Relaxed point defects in GaAlN2 (P-4m2)

Each is one defect in a periodic cell, named by the atoms that it adds and removes. Nearby atoms may have rearranged, and its site needn't be the most stable one. Unless it was free, the lattice is the bulk crystal's, which may come from another functional.

One interstitial N atom (Al40Ga40N81, charge +1, atomic moments summing to 1.5 μB), loosely relaxed in r2SCAN:
161
Lattice="6.2739 6.2739 0 -6.2739 6.2739 0 0 0 22.1432" pbc="T T T"
N 0.001 1.565 1.14
N -3.137 4.701 1.089
N 0.001 4.714 1.127
N 3.137 4.7 1.089
N -3.128 7.838 1.128
N 0.001 7.839 1.139
N 3.128 7.839 1.128
N 0.001 10.962 1.127
Ga -1.592 4.74 2.223
Ga 1.594 4.74 2.224
Ga -1.593 10.931 2.223
Ga 1.594 10.932 2.224
Ga -4.694 7.837 2.252
Ga -1.567 7.836 2.273
Ga 1.568 7.836 2.273
Ga 4.695 7.837 2.25
N -1.62 3.172 3.365
N 1.619 3.171 3.368
N -4.654 6.228 3.366
N 4.654 6.227 3.363
N -1.568 6.271 3.435
N 1.569 6.272 3.436
N -1.569 9.4 3.435
N 1.569 9.4 3.436
Ga -0.001 3.359 4.339
Ga -0.001 12.309 4.337
Ga -3.137 3.136 4.583
Ga -3.135 6.261 4.582
Ga 0.001 6.29 4.578
Ga 3.138 6.261 4.581
Ga -3.135 9.41 4.584
Ga 0 9.382 4.578
N -0.013 1.561 5.059
N -3.136 4.699 5.747
N 0.001 4.677 5.734
N 3.138 4.699 5.746
N 0.001 10.993 5.734
N -3.145 7.835 5.762
N 0.003 7.836 5.75
N 3.15 7.835 5.762
N 0.005 1.561 6.335
Al -4.695 4.7 6.817
Al -1.576 4.699 6.817
Al 1.578 4.697 6.817
Al 4.698 4.699 6.816
Al -1.551 7.836 6.82
Al 1.556 7.835 6.822
Al -4.514 7.836 7.029
Al 4.522 7.836 7.028
N -1.607 3.174 7.944
N 1.611 3.173 7.944
N -4.663 6.225 7.945
N 4.666 6.225 7.943
N -1.559 6.267 7.883
N 1.564 6.265 7.884
N -1.56 9.406 7.884
N 1.564 9.406 7.883
Al 0.002 3.147 8.99
Al -3.099 6.244 9.012
Al 3.103 6.244 9.012
Al 0.002 6.269 8.972
Al -3.1 9.429 9.011
Al 0.002 9.403 8.971
Al 3.103 9.429 9.011
Al 0.001 12.526 8.989
N 0.002 1.563 10.023
N 0.002 4.71 10.043
N -3.124 7.837 10.036
N 0.002 7.837 10.031
N 3.128 7.837 10.036
N 0.001 10.963 10.043
N -3.136 4.699 10.073
N 3.139 4.7 10.073
Al -1.561 4.699 11.129
Al 1.563 4.699 11.129
Al -4.702 7.837 11.11
Al -1.559 7.837 11.119
Al 1.563 7.837 11.118
Al 4.706 7.837 11.111
Al -1.561 10.976 11.13
Al 1.563 10.975 11.13
N -1.564 3.126 12.173
N 1.568 3.127 12.173
N -4.706 6.274 12.173
N -1.566 6.271 12.177
N 1.569 6.272 12.177
N 4.711 6.274 12.174
N -1.565 9.403 12.176
N 1.569 9.402 12.176
Al 0.002 3.129 13.248
Al -6.272 6.273 13.248
Al -3.136 6.271 13.246
Al 0.001 6.27 13.248
Al 3.14 6.272 13.245
Al -3.136 9.405 13.245
Al 0.002 9.406 13.249
Al 3.14 9.404 13.245
N 0.003 1.564 14.308
N -3.134 4.7 14.301
N 0.003 4.7 14.304
N 3.139 4.702 14.301
N -3.134 7.839 14.304
N 0.002 7.838 14.307
N 3.139 7.838 14.305
N 0.003 10.976 14.305
Al -1.567 1.565 15.369
Al -4.702 4.703 15.368
Al -1.567 4.701 15.367
Al 1.572 4.702 15.368
Al -4.702 7.839 15.37
Al -1.567 7.839 15.37
Al 1.571 7.839 15.37
Al -1.567 10.978 15.368
N -1.567 3.134 16.416
N 1.571 3.134 16.416
N -4.703 6.27 16.417
N -1.567 6.269 16.416
N 1.571 6.269 16.417
N 4.707 6.271 16.417
N -1.567 9.409 16.416
N 1.571 9.409 16.416
Ga -3.135 3.135 17.563
Ga 0.002 3.135 17.561
Ga -6.272 6.272 17.562
Ga -3.135 6.271 17.563
Ga 0.002 6.273 17.562
Ga 3.139 6.271 17.564
Ga -3.135 9.408 17.563
Ga 0.002 9.409 17.561
N 0 1.567 18.705
N -3.135 4.703 18.706
N 0.002 4.704 18.704
N 3.139 4.703 18.707
N -3.137 7.84 18.705
N 0.001 7.841 18.705
N 3.139 7.84 18.705
N 0.001 10.978 18.704
Ga -1.566 1.567 19.838
Ga 1.567 1.566 19.836
Ga -1.566 4.705 19.837
Ga 1.569 4.704 19.837
Ga -1.569 7.84 19.835
Ga 1.57 7.841 19.835
Ga -1.566 10.977 19.838
Ga 1.569 10.977 19.837
N -1.562 3.134 20.985
N 1.563 3.133 20.984
N -4.712 6.273 20.985
N -1.566 6.274 20.984
N 1.567 6.273 20.983
N 4.712 6.272 20.985
N -1.567 9.407 20.984
N 1.568 9.407 20.983
Ga 0.001 3.135 22.123
Ga -3.14 6.28 22.104
Ga 0.001 6.28 22.114
Ga 3.14 6.28 22.104
Ga -3.14 9.397 22.103
Ga 0.001 9.398 22.114
Ga 3.14 9.398 22.103
Ga 0 12.542 22.125

One interstitial N atom (Al40Ga40N81, charge +3), loosely relaxed in r2SCAN:
161
Lattice="6.2739 6.2739 0 -6.2739 6.2739 0 0 0 22.1432" pbc="T T T"
N -0.002 1.569 0.591
N -3.137 4.706 1.145
N 0 4.716 1.141
N 3.136 4.706 1.145
N -3.124 7.844 1.148
N -0.001 7.843 1.142
N 3.123 7.842 1.148
N 0 10.968 1.141
N 0.001 1.568 1.742
Ga -4.692 4.695 2.295
Ga -1.581 4.717 2.295
Ga 1.581 4.718 2.296
Ga 4.692 4.694 2.295
Ga -1.518 7.842 2.314
Ga 1.517 7.843 2.314
Ga -4.317 7.842 2.602
Ga 4.316 7.842 2.602
N -1.564 6.271 3.439
N 1.563 6.272 3.439
N -1.565 9.414 3.438
N 1.563 9.415 3.439
N -1.587 3.174 3.479
N 1.587 3.174 3.48
N -4.687 6.237 3.48
N 4.686 6.236 3.48
Ga 0 3.144 4.644
Ga -0.001 6.273 4.621
Ga -0.001 9.411 4.62
Ga -0.001 12.543 4.644
Ga -3.083 6.247 4.668
Ga 3.082 6.248 4.67
Ga -3.083 9.438 4.669
Ga 3.082 9.438 4.668
N -0.001 1.57 5.741
N -3.132 7.842 5.746
N 0 7.842 5.744
N 3.13 7.844 5.747
N -3.139 4.706 5.78
N -0.001 4.709 5.751
N 3.137 4.706 5.781
N -0.001 10.976 5.75
Al -1.57 1.569 6.832
Al 1.569 1.569 6.832
Al -1.559 4.704 6.849
Al 1.557 4.704 6.849
Al -1.559 7.842 6.837
Al 1.558 7.842 6.837
Al -1.558 10.982 6.85
Al 1.556 10.982 6.85
N -1.569 3.134 7.87
N 1.567 3.134 7.87
N -4.707 6.279 7.869
N -1.568 6.275 7.872
N 1.566 6.275 7.872
N 4.707 6.279 7.869
N -1.566 9.41 7.871
N 1.566 9.41 7.871
Al 0 0.004 8.961
Al -0.001 3.134 8.96
Al 3.138 3.136 8.958
Al -3.138 6.276 8.959
Al -0.001 6.275 8.962
Al 3.137 6.275 8.959
Al 0 9.41 8.963
Al 3.136 9.41 8.959
N 0 1.57 10.007
N -3.137 4.706 10.004
N -0.001 4.704 10.004
N 3.136 4.705 10.005
N -3.137 7.844 10.006
N 0 7.842 10.009
N 3.136 7.842 10.006
N 0.001 10.981 10.003
Al 1.569 1.569 11.082
Al -4.706 4.706 11.08
Al -1.569 4.706 11.08
Al 1.568 4.706 11.08
Al 4.706 4.706 11.08
Al -1.569 7.844 11.083
Al 1.569 7.843 11.083
Al 4.704 7.842 11.082
N -1.568 3.138 12.14
N 1.568 3.138 12.14
N -4.705 6.273 12.141
N -1.569 6.273 12.142
N 1.569 6.273 12.142
N 4.705 6.273 12.141
N -1.57 9.413 12.142
N 1.57 9.413 12.142
Al -3.136 3.138 13.204
Al 0 3.138 13.202
Al 3.135 3.138 13.204
Al -3.138 6.274 13.204
Al 0 6.274 13.202
Al 3.138 6.274 13.204
Al 0 9.413 13.201
Al 0 12.546 13.201
N 0 1.568 14.273
N -3.136 4.706 14.282
N 0 4.707 14.278
N 3.136 4.706 14.282
N -3.139 7.843 14.28
N 0 7.844 14.276
N 3.139 7.843 14.28
N 0 10.979 14.279
Al -1.564 1.569 15.322
Al 1.564 1.569 15.322
Al -4.707 4.706 15.326
Al -1.566 4.706 15.326
Al 1.567 4.706 15.327
Al 4.707 4.706 15.326
Al -1.567 7.843 15.321
Al 1.567 7.844 15.32
N -1.563 3.136 16.399
N 1.564 3.135 16.399
N -4.71 6.276 16.399
N -1.566 6.277 16.398
N 1.568 6.277 16.397
N 4.711 6.277 16.399
N -1.567 9.41 16.398
N 1.567 9.41 16.398
Ga 0 -0.001 17.526
Ga 0.001 3.139 17.525
Ga -3.138 6.287 17.507
Ga 0.001 6.284 17.519
Ga 3.139 6.288 17.507
Ga -3.139 9.398 17.507
Ga 0 9.401 17.52
Ga 3.139 9.398 17.507
N 0 1.569 18.701
N -3.137 4.706 18.664
N 0 4.712 18.699
N 3.138 4.706 18.663
N -3.132 7.843 18.694
N 0 7.842 18.701
N 3.132 7.843 18.694
N 0 10.974 18.699
Ga -1.594 4.759 19.766
Ga 1.594 4.76 19.765
Ga -4.699 7.843 19.788
Ga -1.568 7.843 19.813
Ga 1.569 7.842 19.813
Ga 4.699 7.842 19.788
Ga -1.594 10.925 19.766
Ga 1.594 10.927 19.766
N -1.604 3.154 20.954
N 1.608 3.156 20.952
N -4.67 6.258 20.954
N -1.574 6.279 20.993
N 1.571 6.279 20.994
N 4.666 6.255 20.952
N -1.572 9.406 20.993
N 1.574 9.406 20.993
Ga 0.002 3.506 21.839
Ga -0.002 12.178 21.839
Ga -3.148 3.151 22.137
Ga 3.149 3.151 22.136
Ga -3.127 6.261 22.137
Ga -0.002 6.319 22.115
Ga 3.125 6.261 22.136
Ga 0.001 9.366 22.115

One interstitial N atom (Al40Ga40N81, charge -1), relaxed in r2SCAN:
161
Lattice="6.2739 6.2739 0 -6.2739 6.2739 0 0 0 22.1432" pbc="T T T"
N 0.021 1.576 1.122
N -3.119 4.711 1.132
N 0.02 4.71 1.13
N 3.155 4.71 1.131
N -3.12 7.848 1.127
N 0.017 7.848 1.124
N 3.156 7.849 1.126
N 0.019 10.984 1.128
Ga -1.544 1.583 2.269
Ga -4.687 4.718 2.279
Ga -1.548 4.715 2.279
Ga 1.589 4.714 2.281
Ga -4.687 7.856 2.276
Ga -1.551 7.855 2.272
Ga 1.586 7.855 2.27
Ga -1.547 10.989 2.277
N -1.54 3.145 3.411
N 1.591 3.147 3.418
N -4.689 6.29 3.409
N -1.55 6.289 3.405
N 1.595 6.291 3.406
N 4.742 6.293 3.398
N -1.546 9.42 3.41
N 1.588 9.42 3.408
Ga 3.179 6.309 4.544
Ga -3.111 3.145 4.556
Ga 0.026 3.149 4.576
Ga -6.25 6.292 4.575
Ga -3.122 6.296 4.559
Ga 0.021 6.299 4.551
Ga -3.112 9.429 4.573
Ga 0.02 9.429 4.564
N 0.025 1.583 5.727
N -3.12 4.717 5.676
N 0.025 4.737 5.696
N 3.198 4.752 5.675
N -3.118 7.855 5.708
N 0.023 7.859 5.704
N 3.172 7.859 5.71
N 0.026 10.991 5.71
Al -1.567 4.749 6.737
Al 1.634 4.775 6.714
Al -1.533 1.587 6.804
Al -4.672 4.697 6.766
Al -4.688 7.853 6.821
Al -1.551 7.866 6.77
Al 1.598 7.861 6.765
Al -1.537 11.003 6.789
N 1.666 3.243 7.723
N -1.581 3.199 7.806
N -4.643 6.225 7.816
N -1.536 6.294 7.818
N 1.598 6.304 7.83
N -1.543 9.423 7.835
N 1.591 9.407 7.83
N 4.735 6.293 7.862
Al 0.055 3.353 8.746
Al -3.125 3.147 8.924
Al -3.104 6.27 8.914
Al 0.02 6.319 8.905
Al 3.165 6.282 8.934
Al -3.13 9.406 8.918
Al 0.022 9.399 8.915
Al -6.224 6.288 8.967
N 0.506 1.819 9.469
N -3.121 4.701 9.993
N 3.146 4.707 9.995
N -0.001 4.772 9.978
N -3.06 7.822 9.992
N 0.009 7.845 9.994
N 3.086 7.854 10.008
N 0.029 10.91 9.997
N -0.228 1.058 10.53
Al -4.709 7.803 11.024
Al -1.566 4.704 11.065
Al 1.568 4.687 11.055
Al -1.547 7.829 11.074
Al 1.536 7.833 11.083
Al -1.553 10.98 11.073
Al 1.582 10.959 11.076
Al 4.504 7.792 11.241
N 1.562 3.119 12.127
N -1.616 3.157 12.177
N -4.642 6.219 12.177
N -1.554 6.261 12.158
N 1.552 6.255 12.157
N -1.568 9.393 12.153
N 1.561 9.389 12.167
N 4.611 6.185 12.267
Al -0.006 3.112 13.186
Al -3.116 6.25 13.228
Al -0.006 6.255 13.222
Al -3.148 9.389 13.203
Al -0.01 9.4 13.222
Al 0.003 12.538 13.172
Al 3.079 6.219 13.277
Al 3.107 9.418 13.25
N -0.004 1.555 14.276
N -3.137 4.695 14.328
N -0.006 4.682 14.294
N 3.105 4.655 14.329
N -3.137 7.827 14.297
N -0.005 7.826 14.301
N 3.118 7.829 14.308
N 0 10.965 14.295
Al -4.713 7.829 15.343
Al 4.705 7.825 15.342
Al -1.572 10.963 15.346
Al -1.566 4.688 15.361
Al 1.547 4.674 15.369
Al -1.574 7.833 15.355
Al 1.555 7.834 15.365
Al 1.558 10.975 15.358
N -1.565 3.118 16.417
N 1.557 3.112 16.427
N -4.711 6.268 16.417
N -1.567 6.263 16.417
N 1.561 6.258 16.418
N 4.704 6.261 16.409
N -1.568 9.398 16.42
N 1.563 9.403 16.423
Ga -0.005 3.121 17.571
Ga -3.139 6.269 17.557
Ga -0.004 6.267 17.566
Ga 3.137 6.267 17.554
Ga -3.139 9.403 17.559
Ga -0.004 9.406 17.565
Ga 3.138 9.403 17.557
Ga -0.004 12.542 17.56
N 0.003 1.557 18.717
N -3.131 4.7 18.705
N 0.004 4.698 18.711
N 3.142 4.701 18.705
N -3.131 7.836 18.709
N 0.005 7.837 18.712
N 3.142 7.835 18.706
N 0.004 10.976 18.71
Ga -1.565 1.565 19.85
Ga -4.698 4.705 19.844
Ga -1.564 4.704 19.847
Ga 1.576 4.705 19.844
Ga -4.697 7.839 19.848
Ga -1.563 7.841 19.848
Ga 1.577 7.841 19.846
Ga -1.563 10.979 19.845
N -1.557 3.137 20.989
N 1.582 3.138 20.987
N -4.691 6.272 20.99
N -1.556 6.273 20.99
N 1.582 6.273 20.989
N 4.716 6.272 20.992
N -1.557 9.412 20.989
N 1.582 9.411 20.988
Ga -3.124 3.144 22.133
Ga 0.015 3.143 22.13
Ga -6.259 6.277 22.132
Ga -3.123 6.277 22.134
Ga 0.014 6.276 22.132
Ga 3.15 6.277 22.135
Ga -3.124 9.416 22.132
Ga 0.014 9.416 22.13

One interstitial N atom (Al40Ga40N81, charge -3), loosely relaxed in r2SCAN:
161
Lattice="6.2739 6.2739 0 -6.2739 6.2739 0 0 0 22.1432" pbc="T T T"
N 0.005 1.568 1.125
N -3.14 4.706 1.125
N -0.001 4.707 1.122
N 3.139 4.707 1.122
N -3.141 7.842 1.125
N -0.001 7.841 1.122
N 3.139 7.841 1.122
N 0.005 10.981 1.125
Ga -1.564 1.564 2.278
Ga 1.569 1.571 2.29
Ga -1.572 4.71 2.278
Ga 1.569 4.708 2.277
Ga 4.71 4.71 2.278
Ga -1.572 7.838 2.278
Ga 1.569 7.84 2.277
Ga 1.569 10.977 2.29
N -1.567 3.137 3.382
N 1.569 3.147 3.4
N -4.704 6.274 3.402
N -1.569 6.274 3.399
N 1.57 6.274 3.397
N 4.707 6.274 3.399
N -1.568 9.411 3.382
N 1.57 9.401 3.4
Ga -0.011 3.155 4.562
Ga 3.151 3.155 4.562
Ga -6.266 6.274 4.583
Ga -3.143 6.274 4.583
Ga 0 6.274 4.568
Ga 3.139 6.274 4.569
Ga -0.011 9.392 4.562
Ga 3.151 9.393 4.562
N -0.016 1.594 5.66
N -3.119 4.681 5.66
N 0 4.717 5.696
N 3.14 4.716 5.696
N -0.001 7.832 5.696
N 3.14 7.832 5.696
N -3.119 7.867 5.66
N -0.016 10.955 5.66
Al 1.57 1.587 6.735
Al 1.57 10.961 6.734
Al -1.546 1.555 6.785
Al -1.587 4.72 6.785
Al 1.57 4.712 6.78
Al -1.588 7.828 6.785
Al 1.57 7.836 6.78
Al -1.547 10.994 6.785
N -4.703 6.274 7.568
N -1.567 3.137 7.767
N 1.57 3.153 7.821
N -1.583 6.274 7.843
N 1.57 6.274 7.826
N 4.723 6.274 7.843
N -1.567 9.411 7.767
N 1.57 9.396 7.821
Al -0.035 3.183 8.917
Al 3.174 3.183 8.917
Al -0.011 6.274 8.929
Al 3.151 6.274 8.93
Al -0.035 9.365 8.917
Al 3.175 9.365 8.917
Al -6.156 6.274 9.025
Al -3.252 6.274 9.024
N -0.178 1.751 10
N -2.955 4.524 9.999
N 0.036 4.74 10.002
N 3.104 4.74 10.002
N -4.704 6.274 10.02
N 0.036 7.809 10.002
N 3.104 7.809 10.002
N -2.955 8.024 10
N -0.178 10.798 10
Al -4.704 4.813 10.991
Al -4.704 7.736 10.991
Al -1.524 4.669 11.085
Al 1.57 4.694 11.078
Al 4.663 4.67 11.086
Al -1.524 7.879 11.086
Al 1.57 7.855 11.078
Al 4.663 7.879 11.086
N -1.567 3.137 12.232
N 1.57 3.123 12.162
N -1.553 6.274 12.179
N 1.57 6.274 12.177
N 4.692 6.274 12.18
N -1.568 9.412 12.232
N 1.569 9.426 12.162
N -4.704 6.275 12.464
Al 0.013 3.119 13.222
Al -3.148 3.156 13.222
Al 0.006 6.274 13.225
Al 3.133 6.274 13.225
Al -3.148 9.393 13.222
Al 0.012 9.43 13.222
Al -3.111 6.274 13.279
Al 6.251 6.274 13.279
N 0.011 4.706 14.324
N 3.128 4.706 14.324
N 0.011 7.843 14.324
N 3.128 7.843 14.324
N -0.028 1.592 14.36
N -3.107 4.683 14.36
N -3.107 7.866 14.359
N -0.028 10.957 14.36
Al -4.704 4.717 15.341
Al -4.704 7.832 15.341
Al -1.55 4.694 15.37
Al 1.569 4.705 15.361
Al 4.689 4.694 15.37
Al 1.569 7.844 15.36
Al -1.55 7.854 15.37
Al 4.689 7.855 15.37
N 1.569 3.136 16.437
N -4.705 6.274 16.434
N -1.557 6.274 16.441
N 1.569 6.275 16.443
N 4.695 6.275 16.441
N 1.569 9.413 16.437
N -1.568 3.138 16.458
N -1.568 9.412 16.458
Ga 0 0.001 17.557
Ga -3.142 3.142 17.569
Ga 0.006 3.133 17.569
Ga 3.132 3.133 17.569
Ga -3.135 6.274 17.557
Ga 0.004 6.274 17.573
Ga 3.135 6.275 17.573
Ga 0.006 9.416 17.569
N 0.002 1.565 18.723
N -3.138 4.71 18.723
N 0.002 4.704 18.726
N 3.135 4.704 18.726
N -3.138 7.839 18.723
N 0.002 7.845 18.726
N 3.135 7.845 18.726
N 0.002 10.984 18.723
Ga -1.567 1.569 19.851
Ga -4.705 4.709 19.852
Ga -1.569 4.706 19.851
Ga 1.569 4.705 19.855
Ga -4.705 7.84 19.852
Ga -1.569 7.843 19.85
Ga 1.569 7.844 19.855
Ga -1.567 10.98 19.851
N -1.568 3.137 20.995
N 1.569 3.135 20.996
N -4.705 6.274 20.996
N -1.57 6.274 20.995
N 1.569 6.274 20.996
N 4.708 6.274 20.995
N -1.568 9.411 20.994
N 1.569 9.414 20.996
Ga -3.136 3.138 22.138
Ga 0 3.136 22.138
Ga -6.271 6.274 22.138
Ga -3.139 6.274 22.138
Ga -0.001 6.274 22.135
Ga 3.139 6.274 22.135
Ga -3.136 9.41 22.138
Ga 0 9.412 22.138

One interstitial N atom (Al40Ga40N81, charge +2, atomic moments summing to 0.8 μB), loosely relaxed in r2SCAN:
161
Lattice="6.2739 6.2739 0 -6.2739 6.2739 0 0 0 22.1432" pbc="T T T"
Ga 3.129 3.143 0
Ga 3.144 6.269 0
N -0.002 1.569 0.54
N -3.137 4.706 1.144
N -0.007 4.702 1.136
N 3.137 4.706 1.145
N 0 7.843 1.146
N 0.007 10.984 1.136
N -3.143 7.836 1.153
N 3.143 7.85 1.153
N 0 1.568 1.764
Ga -1.582 4.721 2.303
Ga 1.574 4.7 2.293
Ga 4.7 4.712 2.293
Ga 1.538 7.836 2.31
Ga -1.539 7.85 2.31
Ga 1.581 10.964 2.303
Ga -4.428 7.803 2.555
Ga 4.428 7.882 2.555
N -1.563 6.282 3.441
N 1.566 6.262 3.436
N -1.566 9.423 3.436
N 1.563 9.404 3.441
N -1.61 3.205 3.511
N 1.58 3.161 3.478
N -4.664 6.206 3.511
N 4.693 6.251 3.479
Ga -0.008 3.15 4.634
Ga 0.002 6.274 4.612
Ga 3.099 6.255 4.646
Ga -3.099 9.431 4.646
Ga -0.002 9.411 4.612
Ga 0.008 12.536 4.634
Ga -3.087 6.244 4.664
Ga 3.087 9.441 4.665
N 0 1.569 5.738
N -3.128 7.845 5.747
N 0 7.842 5.742
N 3.128 7.841 5.748
N -3.137 4.706 5.796
N 0.002 4.714 5.755
N 3.137 4.706 5.773
N -0.002 10.972 5.755
Al 1.57 1.571 6.82
Al -1.56 4.704 6.844
Al 1.561 4.707 6.838
Al -1.56 7.844 6.829
Al 1.56 7.841 6.829
Al 4.704 7.841 6.82
Al -1.561 10.979 6.838
Al 1.56 10.982 6.844
N -1.565 3.13 7.872
N 1.568 3.134 7.87
N -4.709 6.282 7.872
N -1.565 6.278 7.875
N 1.566 6.276 7.875
N 4.706 6.277 7.87
N -1.567 9.41 7.875
N 1.565 9.408 7.875
Al -0.001 0.004 8.955
Al 0.001 3.133 8.955
Al 3.137 3.136 8.954
Al -3.137 6.277 8.953
Al 0 6.276 8.959
Al 3.137 6.276 8.954
Al 0 9.409 8.959
Al 3.137 9.409 8.953
N 0 1.569 10.011
N -3.137 4.706 10.004
N 0 4.704 10.007
N 3.137 4.706 10.006
N -3.137 7.843 10.008
N 0 7.843 10.013
N 3.137 7.843 10.009
N 0 10.982 10.007
Al -1.57 1.569 11.081
Al 1.569 1.569 11.081
Al -4.705 4.706 11.079
Al -1.57 4.706 11.079
Al 1.569 4.706 11.079
Al 4.705 4.706 11.079
Al -1.57 7.843 11.082
Al 1.569 7.843 11.082
N -1.57 3.138 12.142
N 1.569 3.138 12.142
N -4.704 6.273 12.142
N -1.571 6.273 12.143
N 1.57 6.273 12.143
N 4.704 6.274 12.142
N -1.57 9.412 12.143
N 1.57 9.412 12.143
Al -3.137 3.138 13.208
Al -0.001 3.139 13.202
Al 3.136 3.138 13.207
Al -3.138 6.273 13.208
Al 0 6.273 13.203
Al 3.137 6.273 13.207
Al 0 9.413 13.203
Al 0 12.546 13.202
N 0 1.569 14.271
N -3.137 4.706 14.284
N 0 4.706 14.278
N 3.137 4.706 14.282
N -3.139 7.843 14.28
N 0 7.843 14.273
N 3.139 7.843 14.28
N -0.001 10.98 14.278
Al -1.563 1.567 15.327
Al 1.562 1.571 15.327
Al -1.566 4.706 15.332
Al 1.567 4.706 15.332
Al 4.707 4.706 15.332
Al -1.567 7.844 15.325
Al 1.566 7.842 15.325
Al 1.565 10.98 15.333
N -1.56 3.133 16.396
N 1.564 3.137 16.399
N -4.714 6.279 16.396
N -1.566 6.278 16.394
N 1.566 6.276 16.396
N 4.709 6.275 16.399
N -1.567 9.41 16.396
N 1.566 9.408 16.394
Ga 0.001 3.139 17.535
Ga -3.141 6.287 17.511
Ga 0 6.283 17.527
Ga 3.137 6.282 17.518
Ga 6.273 6.272 17.535
Ga -3.137 9.403 17.518
Ga -0.001 9.402 17.527
Ga 3.14 9.399 17.511
N -3.137 4.706 18.646
N 0 1.569 18.704
N 0.001 4.715 18.697
N 3.136 4.706 18.671
N -3.13 7.845 18.69
N 0 7.843 18.701
N 3.129 7.841 18.689
N -0.002 10.971 18.697
Ga 1.588 4.747 19.787
Ga -1.599 4.758 19.768
Ga -4.694 7.837 19.799
Ga -1.568 7.845 19.822
Ga 1.568 7.841 19.822
Ga 4.694 7.849 19.798
Ga -1.588 10.939 19.787
Ga 1.599 10.927 19.768
N -1.635 3.178 20.921
N -4.64 6.234 20.922
N 1.59 3.152 20.955
N -1.563 6.28 20.992
N 1.582 6.277 20.998
N 4.683 6.26 20.954
N -1.583 9.409 20.997
N 1.562 9.405 20.992
Ga -0.039 3.426 21.872
Ga 0.038 12.261 21.872
Ga -3.123 6.263 22.133
Ga 0.007 6.307 22.124
Ga -0.008 9.379 22.123
Ga 3.122 9.423 22.133

One interstitial N atom (Al40Ga40N81, charge -2, atomic moments summing to 0.7 μB), relaxed in r2SCAN:
161
Lattice="6.2739 6.2739 0 -6.2739 6.2739 0 0 0 22.1432" pbc="T T T"
Ga -6.271 6.274 -0.002
Ga -3.137 6.274 -0.002
N 0.003 1.569 1.133
N -3.137 4.705 1.133
N 0 4.706 1.133
N 3.139 4.706 1.133
N -3.137 7.844 1.133
N 0 7.842 1.133
N 3.139 7.842 1.132
N 0.003 10.979 1.133
Ga -1.565 1.568 2.287
Ga 1.57 1.573 2.29
Ga -1.569 4.707 2.287
Ga 1.57 4.706 2.285
Ga -1.57 7.842 2.287
Ga 1.57 7.843 2.285
Ga -1.565 10.981 2.287
Ga 1.57 10.976 2.29
N -1.567 3.137 3.408
N 1.569 3.143 3.415
N -4.705 6.274 3.407
N -1.571 6.274 3.413
N 1.569 6.274 3.41
N 4.71 6.274 3.413
N -1.568 9.411 3.408
N 1.569 9.406 3.415
Ga -0.004 3.146 4.578
Ga 3.143 3.146 4.577
Ga -6.264 6.274 4.579
Ga -3.145 6.274 4.579
Ga 0 6.274 4.572
Ga 3.139 6.274 4.572
Ga -0.004 9.403 4.577
Ga 3.143 9.403 4.577
N -0.001 1.577 5.692
N -3.135 4.698 5.692
N -0.003 4.715 5.709
N 3.141 4.715 5.709
N -0.003 7.834 5.709
N 3.141 7.834 5.709
N -3.135 7.851 5.692
N -0.001 10.972 5.692
Al -1.55 1.553 6.788
Al 1.569 1.577 6.78
Al -1.586 4.721 6.788
Al 1.569 4.712 6.783
Al -1.586 7.827 6.788
Al 1.569 7.837 6.783
Al -1.55 10.996 6.788
Al 1.569 10.973 6.78
N -4.705 6.274 7.717
N -1.568 3.137 7.775
N 1.569 3.153 7.836
N 1.569 6.274 7.833
N -1.568 9.411 7.775
N 1.569 9.396 7.836
N -1.576 6.274 7.858
N 4.714 6.274 7.859
Al -0.037 3.189 8.911
Al 3.176 3.189 8.911
Al -0.002 6.274 8.931
Al 3.14 6.274 8.931
Al -0.037 9.359 8.911
Al 3.176 9.36 8.911
Al -6.241 6.274 9.057
Al -3.169 6.274 9.057
N -0.175 1.747 9.999
N -2.961 4.528 9.999
N 0.031 4.736 10.001
N 3.107 4.737 10.001
N -4.705 6.274 10.019
N 0.031 7.812 10.001
N 3.107 7.812 10.001
N -2.961 8.021 9.999
N -0.175 10.802 9.999
Al -4.705 4.728 10.949
Al -4.705 7.821 10.949
Al -1.519 4.668 11.09
Al 1.569 4.705 11.073
Al 4.657 4.668 11.09
Al 1.569 7.844 11.073
Al -1.519 7.881 11.09
Al 4.657 7.881 11.09
N 1.569 3.132 12.146
N 1.569 9.417 12.146
N -1.567 3.137 12.225
N -1.553 6.274 12.162
N 1.569 6.274 12.169
N 4.691 6.274 12.162
N -1.568 9.411 12.224
N -4.705 6.274 12.295
Al 0.015 3.12 13.218
Al -3.15 3.154 13.218
Al -3.126 6.274 13.227
Al 0.005 6.274 13.221
Al 3.133 6.274 13.221
Al 6.265 6.274 13.227
Al -3.15 9.394 13.218
Al 0.015 9.428 13.218
N -0.008 1.572 14.327
N -3.128 4.702 14.327
N 0.008 4.704 14.31
N 3.131 4.704 14.31
N -3.128 7.846 14.326
N 0.008 7.845 14.31
N 3.131 7.845 14.31
N -0.008 10.977 14.327
Al -1.574 1.573 15.356
Al -4.704 4.714 15.351
Al -1.561 4.701 15.356
Al 1.569 4.706 15.357
Al 4.699 4.701 15.356
Al -4.704 7.834 15.351
Al -1.561 7.847 15.356
Al 1.569 7.843 15.357
N -1.567 3.137 16.433
N 1.57 3.135 16.426
N -4.704 6.274 16.432
N -1.562 6.274 16.427
N 1.57 6.274 16.43
N 4.701 6.274 16.427
N -1.567 9.411 16.433
N 1.57 9.413 16.426
Ga -3.137 3.139 17.563
Ga 0.003 3.135 17.563
Ga 3.137 3.135 17.563
Ga -3.133 6.274 17.56
Ga 0.002 6.274 17.565
Ga 3.137 6.274 17.565
Ga 6.272 6.274 17.56
Ga 0.003 9.413 17.563
N 0.001 1.568 18.717
N -3.135 4.707 18.717
N 0.002 4.705 18.718
N 3.138 4.705 18.718
N -3.135 7.841 18.717
N 0.002 7.844 18.718
N 3.138 7.844 18.718
N 0.001 10.981 18.717
Ga -1.567 1.569 19.851
Ga -4.704 4.707 19.851
Ga -1.567 4.706 19.851
Ga 1.57 4.705 19.852
Ga 4.707 4.706 19.851
Ga -4.704 7.842 19.851
Ga -1.567 7.843 19.851
Ga 1.57 7.843 19.852
N -1.567 3.137 20.996
N 1.57 3.137 20.996
N -4.704 6.274 20.996
N -1.568 6.274 20.996
N 1.57 6.274 20.996
N 4.708 6.274 20.996
N -1.567 9.411 20.996
N 1.57 9.412 20.996
Ga -3.135 3.137 22.14
Ga 0.001 3.137 22.14
Ga 3.138 3.137 22.14
Ga 0.001 6.274 22.14
Ga 3.139 6.274 22.14
Ga 0.001 9.411 22.14
